Relaxed structures from a DFT study of a Si dangling bond (backed by three C) near the interface of SiO2 on the polar faces of 4H-SiC (model 3)

They can include metastable forms and reference structures, such as a clean host or a free molecule. Learned potentials proposed many of the starting structures, and made any amorphous part.

A reaction's end (C91H8O62Si119, charge +1, net moment 1 μB), relaxed in r2SCAN:
280
Lattice="11.0972 0 0 -0.4268 11.089 0 -0.2774 0.1456 26.3739" pbc="T T T"
C 4.125 4.495 0.597
C 3.276 7.48 0.57
C 0.042 0.046 0.726
C 8.036 0.786 0.654
C 5.03 1.52 0.679
C 1.962 2.178 0.73
C 10.132 3.005 0.705
C 7.131 3.759 0.659
C 1.157 5.214 0.724
C 6.314 6.703 0.739
C 5.512 9.642 0.657
C 9.299 5.958 0.769
C 0.334 8.165 0.768
C 8.512 8.979 0.8
C 2.417 10.403 0.82
Si 9.775 1.256 1.249
Si 3.718 2.747 1.213
Si 2.867 5.735 1.246
Si 6.738 2.021 1.287
Si 0.729 3.49 1.31
Si 8.848 4.233 1.293
Si 5.85 4.976 1.286
Si -0.103 6.447 1.341
Si 8.031 7.197 1.314
Si 5.015 7.936 1.275
Si 2.03 8.65 1.349
Si 7.176 10.18 1.346
Si 4.191 10.878 1.257
Si 10.232 9.439 1.379
Si 1.628 0.537 1.596
C 3.724 2.749 3.148
C 9.732 1.265 3.18
C 6.728 2.011 3.18
C 0.749 3.485 3.208
C 8.856 4.223 3.192
C 5.86 4.969 3.178
C 2.886 5.719 3.161
C -0.096 6.446 3.229
C 8.018 7.204 3.206
C 5.011 7.93 3.176
C 2.041 8.654 3.24
C 7.166 10.153 3.221
C 4.169 10.878 3.177
C 10.179 9.414 3.261
C 1.616 0.532 3.39
Si 6.3 0.288 3.822
Si 8.441 2.495 3.812
Si 5.437 3.243 3.798
Si 2.46 3.989 3.806
Si 10.566 4.72 3.832
Si 7.578 5.46 3.809
Si 4.585 6.204 3.808
Si 1.612 6.931 3.845
Si 9.727 7.682 3.848
Si 6.724 8.42 3.819
Si 3.746 9.158 3.833
Si 8.881 10.641 3.845
Si 3.345 1.036 3.863
Si 0.313 1.78 3.882
Si 0.77 9.874 3.917
C 6.298 0.281 5.721
C 8.438 2.492 5.72
C 5.442 3.238 5.706
C 2.464 3.983 5.718
C 10.574 4.716 5.732
C 7.579 5.453 5.711
C 4.59 6.201 5.712
C 1.615 6.934 5.742
C 9.721 7.675 5.745
C 6.723 8.411 5.72
C 3.746 9.159 5.734
C 8.869 10.631 5.743
C 3.329 1.028 5.758
C 0.322 1.768 5.769
C 0.764 9.884 5.796
Si 6.724 2.005 6.332
Si 8.866 4.221 6.334
Si 5.867 4.965 6.326
Si 8.007 7.176 6.329
Si 5.016 7.921 6.348
Si 7.152 10.136 6.336
Si 1.612 0.535 6.383
Si 9.715 1.266 6.362
Si 3.741 2.756 6.354
Si 0.76 3.493 6.365
Si 2.891 5.704 6.353
Si -0.093 6.44 6.351
Si 2.05 8.653 6.375
Si 10.145 9.397 6.373
Si 4.173 10.878 6.364
C 6.724 1.998 8.224
C 3.732 2.75 8.246
C 8.875 4.221 8.225
C 5.864 4.961 8.22
C -0.087 6.44 8.247
C 8.009 7.171 8.217
C 5.012 7.918 8.247
C 7.149 10.13 8.228
C 1.605 0.529 8.291
C 9.719 1.256 8.252
C 0.764 3.485 8.265
C 2.888 5.705 8.252
C 2.049 8.657 8.268
C 10.143 9.391 8.278
C 4.164 10.873 8.257
Si 7.158 3.732 8.822
Si 9.299 5.952 8.847
Si 6.302 6.687 8.841
Si 8.415 8.889 8.84
Si 8.009 0.763 8.852
Si 5.006 1.518 8.863
Si 2.04 2.256 8.916
Si 10.15 2.978 8.869
Si 4.155 4.468 8.874
Si 1.19 5.208 8.888
Si 3.312 7.42 8.907
Si 0.351 8.157 8.865
Si 5.446 9.641 8.874
Si 2.46 10.382 8.903
Si 10.564 11.122 8.901
C 8.008 0.752 10.735
C 7.165 3.738 10.692
C 9.317 5.961 10.743
C 6.303 6.69 10.726
C 4.998 1.519 10.753
C 2.037 2.248 10.839
C 10.152 2.956 10.76
C 4.146 4.471 10.773
C 1.19 5.203 10.795
C 3.301 7.421 10.83
C 0.375 8.15 10.783
C 8.396 8.868 10.751
C 5.451 9.639 10.774
C 2.455 10.385 10.806
C 10.55 11.095 10.866
Si 10.118 9.314 11.222
Si 6.725 2.008 11.281
Si 8.883 4.221 11.303
Si 5.873 4.965 11.298
Si 0.742 3.487 11.418
Si -0.069 6.434 11.398
Si 7.998 7.129 11.383
Si 5.027 7.908 11.389
Si 7.159 10.136 11.396
Si 4.17 10.878 11.386
Si 1.612 0.515 11.471
Si 9.664 1.258 11.45
Si 3.759 2.764 11.461
Si 2.88 5.688 11.469
Si 2.056 8.689 11.488
C 6.73 2.001 13.095
C 8.917 4.26 13.13
C 5.873 4.997 13.118
C 0.711 3.532 13.306
C -0.048 6.519 13.334
C 8.04 7.147 13.339
C 5.045 7.888 13.268
C 7.186 10.126 13.295
C 4.189 10.881 13.269
C 1.609 0.566 13.367
C 9.638 1.288 13.383
C 3.799 2.796 13.433
C 2.874 5.687 13.436
C 2.071 8.733 13.436
Si 9.759 7.822 13.581
Si 6.312 0.344 13.773
Si 3.386 1.047 13.933
Si 0.26 1.801 13.875
Si 8.295 2.658 13.87
Si 5.657 3.309 13.888
Si 10.512 4.788 13.89
Si 7.551 5.266 13.884
Si 4.648 6.145 13.87
Si 6.749 8.382 13.862
Si 2.398 3.93 14.046
Si 1.663 7.008 14.03
Si 3.861 9.161 13.965
Si 8.749 10.728 14.193
Si 0.89 10.012 14.259
C 10.159 9.439 14.408
C 7.174 3.738 15.112
O 6.291 0.583 15.386
O 0.149 1.839 15.491
O 10.229 4.927 15.518
O 4.893 5.94 15.477
O 6.73 8.308 15.491
H 10.095 9.274 15.499
O 3.513 0.981 15.559
O 4.217 9.123 15.598
O 2.055 3.676 15.677
O 1.719 7.197 15.665
O 1.266 10.284 15.85
O 8.306 10.919 15.77
H 7.168 3.731 16.197
Si 7.336 0.151 16.532
Si 1.044 2.677 16.545
Si 5.542 8.759 16.513
Si 2.582 0.289 16.683
Si 10.525 4.92 17.117
Si 4.737 6.041 17.079
Si 1.875 6.777 17.228
O 6.196 10.005 17.316
O 1.8 1.537 17.389
O 7.597 1.382 17.512
O -0.018 3.446 17.491
O 0.625 5.87 17.543
O 3.193 5.897 17.46
O 5.248 7.526 17.512
O 5.506 4.84 17.817
O 2.936 10.688 17.892
O 9.339 5.55 18.026
O 1.853 7.91 18.375
Si 7.483 1.74 19.061
O 7.027 3.28 19.232
Si 5.689 4.186 19.291
O 10.546 7.693 19.416
Si 9.655 6.316 19.458
Si 2.647 10.595 19.487
O 4.441 3.252 19.725
Si 0.951 8.281 19.691
O 6.418 0.747 19.785
O 8.929 1.551 19.766
O 1.189 9.897 19.768
O 8.203 6.71 20.028
O 3.836 9.626 20.002
O 3.105 0.974 20.17
O 5.897 5.391 20.338
O 10.455 5.217 20.357
O 5.981 8.027 20.533
Si 6.788 6.657 20.8
Si 3.85 2.24 20.861
O 1.426 7.707 21.138
Si 4.808 8.98 21.113
Si 6.243 0.665 21.412
Si 9.053 1.679 21.373
O 5.033 1.654 21.806
O 2.869 3.065 21.823
O 9.424 3.187 21.752
Si 10.34 4.506 21.807
O 5.523 10.232 21.871
O 10.136 0.657 21.983
O 7.619 1.254 22.025
O 2.748 5.706 22.086
O 3.89 8.071 22.072
Si 2.493 7.292 22.288
O 7.091 6.454 22.379
O 0.65 4.163 22.491
Si 2.248 4.282 22.666
O 9.59 5.555 22.753
O 8.745 9.639 23.239
Si 8.23 6.022 23.43
Si 9.512 11.058 23.426
O 2.027 7.615 23.845
O -0.114 11.014 24.091
O 2.663 4.232 24.244
O 8.685 7.286 24.312
Si 8.069 8.748 24.41
O 9.049 0.832 24.456
O 7.717 4.946 24.49
O 6.462 8.625 24.509
O 7.17 2.441 24.647
O 5.251 4.096 24.6
O 4.094 6.41 24.747
O 3.969 9.12 24.673
O 5.969 11.115 24.656
Si 3.18 7.736 25.034
Si 3.912 4.83 25.107
Si 7.609 0.997 25.173
Si 6.741 3.875 25.179
Si 5.395 9.681 25.174
Si 0.83 0.384 25.54
O 1.372 1.958 25.685
O 8.549 9.449 25.778
O 1.75 10.536 25.769
H 4.759 1.65 25.953
H 9.889 3.172 25.98
H 0.829 5.351 25.998
H 6.054 6.844 26.017
H 0.058 8.321 26.044
H 9.058 6.118 26.054

A reaction's end (C91H8O62Si119, charge +1, net moment 1 μB), relaxed in r2SCAN:
280
Lattice="11.0972 0 0 -0.4268 11.089 0 -0.2774 0.1456 26.3739" pbc="T T T"
C 4.122 4.501 0.596
C 3.272 7.49 0.581
C 0.037 0.058 0.738
C 8.031 0.793 0.661
C 5.028 1.53 0.688
C 1.958 2.189 0.742
C 10.128 3.017 0.718
C 7.134 3.769 0.668
C 1.153 5.226 0.734
C 6.311 6.713 0.75
C 5.507 9.65 0.666
C 9.296 5.972 0.783
C 0.332 8.178 0.781
C 8.508 8.988 0.81
C 2.414 10.415 0.833
Si 3.715 2.757 1.221
Si 9.77 1.268 1.26
Si 6.737 2.032 1.295
Si 0.725 3.503 1.322
Si 8.847 4.247 1.308
Si 5.849 4.986 1.291
Si 2.865 5.744 1.253
Si 8.028 7.209 1.33
Si 5.011 7.946 1.287
Si 4.188 10.889 1.268
Si -0.106 6.461 1.355
Si 2.027 8.662 1.362
Si 10.228 9.451 1.393
Si 7.172 10.189 1.356
Si 1.623 0.549 1.608
C 9.728 1.281 3.191
C 6.726 2.026 3.189
C 3.721 2.765 3.156
C 0.746 3.503 3.22
C 8.853 4.241 3.207
C 5.858 4.984 3.186
C 2.883 5.734 3.17
C -0.098 6.463 3.243
C 8.015 7.22 3.221
C 5.008 7.945 3.189
C 7.164 10.167 3.232
C 4.168 10.892 3.189
C 2.038 8.669 3.253
C 10.176 9.429 3.275
C 1.613 0.548 3.401
Si 6.299 0.302 3.834
Si 8.438 2.513 3.823
Si 5.435 3.26 3.806
Si 2.457 4.005 3.815
Si 10.564 4.74 3.848
Si 7.575 5.479 3.824
Si 4.582 6.219 3.818
Si 6.722 8.435 3.834
Si 3.742 9.172 3.847
Si 3.343 1.053 3.872
Si 0.31 1.797 3.893
Si 1.61 6.947 3.86
Si 9.725 7.7 3.866
Si 0.767 9.89 3.931
Si 8.879 10.657 3.858
C 6.299 0.299 5.733
C 8.436 2.515 5.729
C 5.441 3.26 5.713
C 2.46 4.004 5.728
C 10.571 4.743 5.75
C 7.577 5.478 5.729
C 4.586 6.219 5.723
C 6.721 8.43 5.735
C 3.74 9.176 5.749
C 3.329 1.05 5.765
C 0.32 1.792 5.779
C 1.611 6.953 5.76
C 9.719 7.698 5.764
C 0.763 9.905 5.81
C 8.869 10.652 5.757
Si 6.722 2.026 6.337
Si 8.863 4.245 6.345
Si 5.864 4.986 6.337
Si 1.611 0.558 6.393
Si 9.714 1.29 6.372
Si 3.74 2.779 6.359
Si 0.756 3.517 6.377
Si 2.887 5.723 6.367
Si -0.096 6.467 6.378
Si 8.008 7.203 6.356
Si 5.014 7.939 6.359
Si 2.041 8.673 6.399
Si 10.146 9.42 6.397
Si 7.155 10.153 6.353
Si 4.171 10.897 6.37
C 6.719 2.023 8.23
C 8.87 4.25 8.238
C 5.863 4.987 8.235
C 7.154 10.145 8.246
C 1.606 0.559 8.294
C 9.717 1.287 8.257
C 3.732 2.778 8.251
C 0.758 3.517 8.278
C 2.884 5.725 8.269
C -0.09 6.477 8.279
C 8.014 7.205 8.253
C 5.009 7.935 8.257
C 2.035 8.677 8.295
C 10.149 9.425 8.293
C 4.161 10.893 8.258
Si 8.009 0.785 8.847
Si 7.155 3.756 8.826
Si 10.991 0.064 8.92
Si 4.998 1.537 8.859
Si 2.039 2.287 8.914
Si 10.143 3.01 8.873
Si 4.156 4.493 8.886
Si 1.181 5.242 8.911
Si 9.302 5.977 8.872
Si 6.303 6.713 8.857
Si 3.305 7.441 8.916
Si 0.33 8.199 8.937
Si 8.446 8.928 8.892
Si 5.443 9.66 8.873
Si 2.456 10.405 8.909
C 8.003 0.772 10.722
C 4.985 1.533 10.746
C 7.158 3.755 10.704
C -0.114 0.075 10.838
C 2.04 2.296 10.832
C 10.142 3.002 10.774
C 4.151 4.494 10.803
C 1.177 5.246 10.82
C 9.316 5.98 10.776
C 6.314 6.713 10.751
C 3.295 7.436 10.833
C 8.46 8.93 10.808
C 5.44 9.651 10.764
C 2.449 10.409 10.81
C 0.333 8.212 10.866
Si 6.713 2.01 11.255
Si 8.869 4.243 11.314
Si 5.877 4.98 11.309
Si 1.605 0.565 11.44
Si 9.663 1.292 11.422
Si 0.74 3.524 11.422
Si 8.03 7.2 11.36
Si 5.015 7.924 11.387
Si 7.15 10.148 11.371
Si 4.164 10.89 11.385
Si 3.756 2.776 11.466
Si 2.87 5.71 11.484
Si -0.081 6.483 11.468
Si 2.046 8.701 11.492
Si 10.155 9.45 11.505
C 6.703 1.978 13.056
C 8.871 4.259 13.209
C 5.883 4.978 13.193
C 7.141 10.122 13.249
C 1.603 0.601 13.327
C 0.701 3.53 13.307
C 8.046 7.195 13.299
C 5.025 7.882 13.264
C 4.183 10.882 13.272
C 9.607 1.309 13.353
C 2.868 5.681 13.45
C -0.064 6.494 13.397
C 2.077 8.727 13.433
C 3.793 2.785 13.455
C 10.16 9.48 13.473
Si 7.58 5.46 13.6
Si 6.314 0.322 13.764
Si 6.722 8.39 13.831
Si 3.357 1.023 13.927
Si 0.237 1.804 13.856
Si 8.252 2.599 13.867
Si 5.636 3.241 13.897
Si 10.523 4.772 13.93
Si 4.623 6.155 13.898
Si 9.739 7.718 14.009
Si 3.848 9.165 13.97
Si 8.777 10.668 14
Si 2.386 3.92 14.062
Si 1.655 7.006 14.054
Si 0.812 10.006 14.076
C 7.046 3.276 15.226
O 6.447 0.535 15.38
O 3.426 0.844 15.547
O 0.078 1.877 15.466
O 10.187 4.829 15.546
O 4.866 5.923 15.494
H 9.652 7.664 15.486
O 6.711 8.241 15.452
O 4.235 9.136 15.597
O 8.459 10.678 15.63
O 2.045 3.636 15.688
O 1.781 7.204 15.687
O 1.016 10.249 15.719
H 7.098 3.475 16.291
Si 1.007 2.646 16.541
Si 5.558 8.733 16.494
Si 7.112 11.096 16.459
Si 2.405 0.165 16.609
Si 10.51 4.883 17.137
Si 4.716 6.035 17.097
Si 1.87 6.759 17.247
O 1.703 1.443 17.344
O 6.311 9.935 17.275
O 7.906 1.193 17.466
O -0.002 3.426 17.532
O 0.595 5.87 17.5
O 3.179 5.866 17.499
O 5.225 7.523 17.508
O 5.525 4.847 17.802
O 2.737 10.527 17.816
O 9.318 5.5 18.041
O 1.837 7.855 18.428
Si 7.609 1.652 18.971
O 7.051 3.168 19.003
Si 5.74 4.09 19.219
O 10.514 7.653 19.423
Si 2.594 10.53 19.436
Si 9.63 6.277 19.467
O 4.48 3.164 19.631
O 6.534 0.668 19.692
Si 0.914 8.225 19.729
O 9.008 1.592 19.78
O 1.163 9.835 19.834
O 3.843 9.611 19.923
O 8.183 6.686 20.03
O 3.076 0.938 20.062
O 5.998 5.21 20.348
O 10.435 5.176 20.358
O 5.878 7.862 20.511
Si 3.856 2.176 20.77
Si 6.776 6.553 20.804
Si 4.782 8.927 21.052
O 1.358 7.627 21.175
Si 6.287 0.591 21.31
Si 9.064 1.685 21.39
O 5.036 1.537 21.68
O 2.93 3.049 21.756
O 9.414 3.189 21.818
Si 10.362 4.491 21.823
O 5.59 10.15 21.763
O 10.14 0.658 22.003
O 7.614 1.229 21.982
O 2.788 5.696 22.091
O 3.815 8.123 22.054
Si 2.467 7.273 22.304
O 0.696 4.128 22.448
O 7.105 6.387 22.383
Si 2.298 4.249 22.627
O 9.648 5.568 22.771
O 8.739 9.639 23.251
Si 8.263 6 23.434
Si 9.506 11.056 23.442
O 2.011 7.597 23.862
O -0.122 11.014 24.11
O 2.71 4.188 24.209
O 8.673 7.281 24.311
Si 8.06 8.743 24.417
O 9.036 0.837 24.46
O 7.786 4.908 24.497
O 6.453 8.617 24.518
O 5.286 4.144 24.599
O 7.139 2.431 24.656
O 3.959 9.117 24.679
O 5.964 11.105 24.655
O 4.079 6.413 24.752
Si 3.167 7.737 25.045
Si 3.921 4.829 25.1
Si 7.596 0.994 25.179
Si 6.763 3.881 25.187
Si 5.387 9.677 25.182
Si 0.825 0.394 25.554
O 1.364 1.969 25.696
O 8.543 9.444 25.786
O 1.748 10.549 25.782
H 4.758 1.658 25.963
H 9.884 3.188 25.993
H 0.822 5.366 26.009
H 6.052 6.858 26.028
H 9.054 6.132 26.068
H 0.054 8.334 26.057

A reaction's end (C91H8O62Si119, charge +1, net moment 1 μB), relaxed in r2SCAN:
280
Lattice="11.0972 0 0 -0.4268 11.089 0 -0.2774 0.1456 26.3739" pbc="T T T"
C 4.125 4.503 0.597
C 3.275 7.492 0.582
C 0.039 0.059 0.739
C 8.033 0.795 0.661
C 5.03 1.532 0.689
C 1.96 2.191 0.742
C 10.13 3.019 0.718
C 7.135 3.77 0.669
C 1.155 5.228 0.735
C 5.51 9.652 0.666
C 9.298 5.974 0.784
C 6.313 6.715 0.75
C 0.334 8.18 0.782
C 8.51 8.99 0.811
C 2.416 10.417 0.833
Si 3.717 2.759 1.221
Si 9.773 1.27 1.26
Si 6.739 2.033 1.296
Si 0.727 3.505 1.322
Si 8.849 4.249 1.308
Si 5.85 4.988 1.292
Si 2.867 5.746 1.253
Si 8.03 7.211 1.331
Si 5.013 7.948 1.288
Si 4.19 10.89 1.269
Si -0.104 6.463 1.356
Si 2.03 8.664 1.363
Si 10.23 9.453 1.393
Si 7.174 10.191 1.357
Si 1.626 0.551 1.609
C 9.73 1.283 3.191
C 6.728 2.028 3.19
C 3.723 2.767 3.156
C 0.747 3.505 3.22
C 8.855 4.243 3.208
C 5.86 4.987 3.187
C 2.885 5.736 3.171
C -0.097 6.465 3.244
C 8.017 7.222 3.221
C 5.011 7.947 3.19
C 7.166 10.169 3.233
C 4.17 10.894 3.19
C 2.04 8.671 3.254
C 10.177 9.431 3.275
C 1.615 0.55 3.401
Si 6.301 0.304 3.835
Si 8.44 2.515 3.823
Si 5.437 3.262 3.806
Si 2.459 4.007 3.815
Si 10.565 4.742 3.848
Si 7.577 5.481 3.825
Si 4.584 6.221 3.82
Si 6.724 8.437 3.836
Si 3.744 9.174 3.848
Si 3.346 1.054 3.872
Si 0.312 1.8 3.892
Si 1.611 6.949 3.86
Si 9.726 7.701 3.867
Si 0.769 9.892 3.932
Si 8.88 10.659 3.859
C 6.302 0.3 5.734
C 8.437 2.518 5.729
C 5.443 3.262 5.713
C 2.462 4.006 5.728
C 10.572 4.745 5.75
C 7.579 5.481 5.729
C 4.588 6.221 5.724
C 6.723 8.432 5.737
C 3.332 1.052 5.764
C 0.322 1.794 5.778
C 1.612 6.955 5.761
C 9.721 7.7 5.765
C 3.742 9.177 5.75
C 0.764 9.906 5.809
C 8.871 10.654 5.757
Si 6.724 2.029 6.338
Si 8.864 4.248 6.347
Si 5.867 4.989 6.339
Si 1.614 0.559 6.39
Si 9.715 1.293 6.37
Si 3.742 2.781 6.358
Si 0.757 3.52 6.375
Si 2.889 5.725 6.367
Si -0.095 6.469 6.38
Si 8.009 7.205 6.359
Si 5.016 7.94 6.361
Si 2.043 8.674 6.399
Si 10.147 9.421 6.397
Si 7.157 10.154 6.355
Si 4.173 10.898 6.37
C 6.72 2.025 8.23
C 3.733 2.78 8.25
C 8.87 4.253 8.239
C 5.865 4.989 8.236
C 7.157 10.146 8.248
C 1.609 0.561 8.29
C 9.719 1.29 8.254
C 0.759 3.52 8.274
C 2.886 5.727 8.268
C -0.09 6.478 8.281
C 8.016 7.206 8.257
C 5.013 7.935 8.26
C 2.037 8.678 8.295
C 10.15 9.427 8.294
C 4.163 10.894 8.258
Si 8.011 0.788 8.843
Si 7.156 3.759 8.831
Si 10.994 0.066 8.912
Si 5 1.538 8.857
Si 2.038 2.289 8.908
Si 10.144 3.014 8.873
Si 4.158 4.495 8.887
Si 1.184 5.244 8.909
Si 9.302 5.979 8.879
Si 6.307 6.713 8.864
Si 3.308 7.442 8.916
Si 0.331 8.2 8.936
Si 8.447 8.928 8.899
Si 5.446 9.661 8.873
Si 2.458 10.406 8.907
C 8.006 0.777 10.719
C 4.984 1.534 10.746
C 7.158 3.754 10.708
C -0.108 0.079 10.827
C 2.037 2.298 10.825
C 10.138 3.009 10.771
C 4.155 4.496 10.799
C 1.179 5.248 10.816
C 9.316 5.98 10.784
C 6.318 6.712 10.759
C 3.299 7.437 10.835
C 8.461 8.927 10.818
C 5.443 9.653 10.766
C 2.451 10.409 10.808
C 0.335 8.214 10.867
Si 6.712 2.012 11.253
Si 8.86 4.252 11.333
Si 5.887 4.983 11.325
Si 1.608 0.568 11.432
Si 9.671 1.296 11.403
Si 3.75 2.779 11.448
Si 0.735 3.528 11.415
Si 8.03 7.184 11.387
Si 5.021 7.923 11.388
Si 7.153 10.153 11.366
Si 4.165 10.889 11.383
Si 2.874 5.71 11.48
Si -0.083 6.484 11.464
Si 2.049 8.701 11.491
Si 10.159 9.455 11.495
C 6.695 1.971 13.062
C 8.872 4.222 13.194
C 5.851 4.943 13.175
C 7.141 10.162 13.244
C 1.609 0.605 13.319
C 9.628 1.288 13.338
C 0.695 3.536 13.302
C 8.102 7.375 13.279
C 5.038 7.88 13.266
C 4.179 10.876 13.273
C 3.76 2.769 13.441
C 2.873 5.682 13.45
C -0.059 6.488 13.395
C 2.079 8.725 13.433
C 10.192 9.522 13.468
Si 6.304 0.326 13.768
Si 0.247 1.807 13.849
Si 8.285 2.534 13.842
Si 6.717 8.459 13.831
Si 3.349 1.013 13.921
Si 5.567 3.2 13.875
Si 10.502 4.768 13.927
Si 4.635 6.142 13.896
H 7.848 6.557 14.015
Si 9.797 7.776 13.992
Si 3.849 9.156 13.971
Si 8.786 10.67 13.999
Si 2.374 3.925 14.056
Si 7.423 4.866 14.069
Si 1.66 7.001 14.055
Si 0.829 10.02 14.074
C 7.08 3.453 15.185
O 6.442 0.539 15.382
O 6.712 8.252 15.446
O 3.429 0.854 15.544
O 0.076 1.877 15.459
O 10.174 4.844 15.546
O 4.878 5.928 15.497
O 4.236 9.136 15.598
O 8.459 10.688 15.627
O 2.04 3.639 15.684
O 1.789 7.205 15.686
O 1.027 10.257 15.717
H 7.062 3.352 16.262
Si 1.002 2.649 16.536
Si 5.56 8.734 16.496
Si 7.109 11.101 16.458
Si 2.412 0.175 16.61
Si 10.506 4.891 17.136
Si 4.723 6.036 17.099
Si 1.874 6.759 17.247
O 1.702 1.45 17.341
O 6.313 9.938 17.275
O 7.902 1.201 17.463
O -0.011 3.428 17.523
O 0.601 5.868 17.497
O 3.186 5.867 17.498
O 5.234 7.524 17.511
O 5.529 4.847 17.804
O 2.746 10.538 17.817
O 9.321 5.51 18.044
O 1.841 7.856 18.426
Si 7.611 1.653 18.972
O 7.055 3.169 19.005
Si 5.745 4.093 19.222
O 10.52 7.659 19.422
Si 2.599 10.535 19.436
Si 9.634 6.284 19.47
O 4.485 3.167 19.634
O 6.535 0.669 19.692
Si 0.92 8.228 19.727
O 9.012 1.587 19.777
O 1.169 9.839 19.83
O 3.848 9.615 19.923
O 8.188 6.693 20.035
O 3.08 0.943 20.064
O 6.005 5.213 20.35
O 10.44 5.182 20.359
O 5.881 7.865 20.511
Si 3.861 2.18 20.773
Si 6.78 6.557 20.807
Si 4.785 8.93 21.052
O 1.363 7.632 21.174
Si 6.291 0.594 21.311
Si 9.069 1.685 21.387
O 5.04 1.54 21.682
O 2.933 3.052 21.758
O 9.419 3.189 21.811
Si 10.365 4.493 21.822
O 5.593 10.153 21.764
O 10.144 0.659 22.002
O 7.619 1.231 21.98
O 2.791 5.699 22.091
O 3.819 8.126 22.054
Si 2.47 7.276 22.304
O 0.699 4.131 22.448
O 7.107 6.392 22.386
Si 2.3 4.252 22.629
O 9.648 5.565 22.772
O 8.741 9.641 23.251
Si 8.265 6.002 23.437
Si 9.509 11.057 23.442
O 2.014 7.6 23.862
O -0.119 11.015 24.11
O 2.712 4.191 24.21
O 8.679 7.284 24.31
Si 8.063 8.745 24.417
O 9.039 0.839 24.459
O 7.785 4.913 24.501
O 6.456 8.618 24.519
O 5.287 4.144 24.6
O 7.143 2.434 24.656
O 3.963 9.119 24.68
O 5.967 11.106 24.655
O 4.081 6.414 24.752
Si 3.17 7.739 25.046
Si 3.923 4.831 25.102
Si 7.599 0.996 25.18
Si 6.764 3.882 25.189
Si 5.39 9.679 25.182
Si 0.828 0.395 25.555
O 1.367 1.97 25.696
O 8.544 9.447 25.786
O 1.75 10.551 25.783
H 4.76 1.66 25.963
H 9.886 3.189 25.993
H 0.824 5.369 26.009
H 6.054 6.86 26.029
H 9.057 6.135 26.069
H 0.056 8.336 26.058
